Relaxed structures: P6/mmm MgB2(0001) on P63/mmc La(0001)

13 cells of MgB2(0001) on 9 of La(0001), with [2-750] along [11-20]; the film is strained by +1.7% and +1.7% in the plane and −0.3% along its normal. The learned potential PET-MAD placed the film on the substrate, for up to three pairs of terminations. DFT then relaxed up to 6 Å on each side of the interface, with the rest of the substrate held and the rest of the film rigid, and the same atoms of each slab alone.

The strained slab of P6/mmm MgB2(0001) alone (104 B and 52 Mg atoms), relaxed in r2SCAN+rVV10:
156
Lattice="11.2508 0 0 -5.6254 9.7435 0 0 0 25.6" pbc="T T F"
B 7.945 1.236 6.728
B 0.365 3.983 6.719
B -0.465 7.11 6.696
B -1.597 8.332 6.707
B 0.025 8.706 6.697
B -4.727 9.184 6.724
B 4.423 0.209 6.774
B -2.058 6.635 6.781
B 1.236 7.552 6.774
B 9.274 0.32 6.925
B 1.03 1.044 6.932
B 4.09 1.815 6.91
B 2.337 2.252 6.936
B 7.108 2.624 6.9
B -1.093 3.29 6.915
B 8.464 3.81 6.932
B 1.983 4.019 6.889
B 7.96 5.558 6.91
B 6.213 6.038 6.94
B 2.783 7.034 6.925
B 5.741 7.759 6.877
B 4.047 8.336 6.935
B -0.672 1.548 6.982
B 5.385 3.076 6.95
B 4.943 4.807 6.979
B 3.236 5.274 6.955
Mg -3.722 7.318 8.545
Mg 2.773 0.518 8.583
Mg 5.827 1.295 8.555
Mg 3.651 3.533 8.607
Mg 6.688 4.317 8.603
Mg -1.512 5.058 8.589
Mg 1.471 5.781 8.556
Mg 4.495 6.554 8.604
Mg 2.327 8.815 8.59
Mg 8.879 2.097 8.728
Mg 0.641 2.747 8.727
Mg 5.324 9.556 8.732
Mg -0.684 8.047 8.914
B 4.526 0.088 10.368
B 9.248 0.285 10.39
B 7.55 0.816 10.362
B 1.04 1.041 10.397
B -0.662 1.562 10.407
B 4.062 1.789 10.372
B 2.371 2.301 10.378
B 7.087 2.543 10.367
B 5.394 3.06 10.359
B -1.129 3.299 10.391
B 8.425 3.818 10.379
B 1.902 4.045 10.374
B 0.211 4.561 10.36
B 4.924 4.788 10.376
B 3.228 5.305 10.366
B 7.953 5.544 10.371
B 6.26 6.061 10.362
B -0.258 6.269 10.359
B -1.985 6.79 10.371
B 2.761 7.037 10.372
B 1.086 7.551 10.369
B 5.793 7.783 10.373
B 4.083 8.302 10.382
B -2.454 8.537 10.353
B -4.131 9.047 10.361
B 0.617 9.31 10.359
Mg 2.78 0.553 12.12
Mg 5.809 1.302 12.12
Mg 8.838 2.052 12.12
Mg 0.616 2.801 12.12
Mg 3.646 3.551 12.12
Mg 6.675 4.3 12.12
Mg -1.547 5.05 12.12
Mg 1.482 5.799 12.12
Mg 4.511 6.549 12.12
Mg -3.711 7.298 12.12
Mg -0.682 8.048 12.12
Mg 2.347 8.797 12.12
Mg 5.376 9.547 12.12
B 4.511 0.053 13.86
B 9.271 0.303 13.86
B 7.54 0.803 13.86
B 1.049 1.052 13.86
B -0.682 1.552 13.86
B 4.078 1.802 13.86
B 2.347 2.302 13.86
B 7.107 2.551 13.86
B 5.376 3.051 13.86
B -1.115 3.301 13.86
B 8.405 3.801 13.86
B 1.915 4.051 13.86
B 0.184 4.55 13.86
B 4.944 4.8 13.86
B 3.213 5.3 13.86
B 7.973 5.55 13.86
B 6.242 6.049 13.86
B -0.249 6.299 13.86
B -1.98 6.799 13.86
B 2.78 7.048 13.86
B 1.049 7.548 13.86
B 5.809 7.798 13.86
B 4.078 8.298 13.86
B -2.413 8.547 13.86
B -4.144 9.047 13.86
B 0.616 9.297 13.86
Mg 2.779 0.556 15.543
Mg 5.808 1.305 15.543
Mg 8.837 2.055 15.543
Mg 0.615 2.804 15.543
Mg 3.644 3.554 15.543
Mg 6.674 4.303 15.543
Mg -1.548 5.053 15.543
Mg 1.481 5.802 15.543
Mg 4.51 6.552 15.543
Mg -3.712 7.301 15.543
Mg -0.683 8.051 15.543
Mg 2.346 8.8 15.543
Mg 5.375 9.55 15.543
B 4.51 0.055 17.282
B 9.271 0.304 17.279
B 7.539 0.804 17.282
B 1.05 1.053 17.279
B -0.682 1.554 17.282
B 4.079 1.803 17.279
B 2.347 2.303 17.282
B 7.108 2.552 17.279
B 5.376 3.053 17.282
B -1.114 3.302 17.279
B 8.405 3.802 17.282
B 1.915 4.051 17.279
B 0.183 4.552 17.282
B 4.944 4.801 17.279
B 3.212 5.301 17.282
B 7.973 5.55 17.279
B 6.241 6.051 17.282
B -0.249 6.3 17.279
B -1.98 6.8 17.282
B 2.78 7.049 17.279
B 1.049 7.55 17.282
B 5.81 7.799 17.279
B 4.078 8.299 17.282
B -2.412 8.548 17.279
B -4.144 9.049 17.282
B 0.617 9.298 17.279
Mg 2.78 0.555 18.896
Mg 5.809 1.304 18.896
Mg 8.838 2.054 18.896
Mg 0.616 2.803 18.896
Mg 3.646 3.553 18.896
Mg 6.675 4.302 18.896
Mg -1.547 5.052 18.896
Mg 1.482 5.801 18.896
Mg 4.511 6.551 18.896
Mg -3.711 7.3 18.896
Mg -0.682 8.05 18.896
Mg 2.347 8.799 18.896
Mg 5.376 9.549 18.896
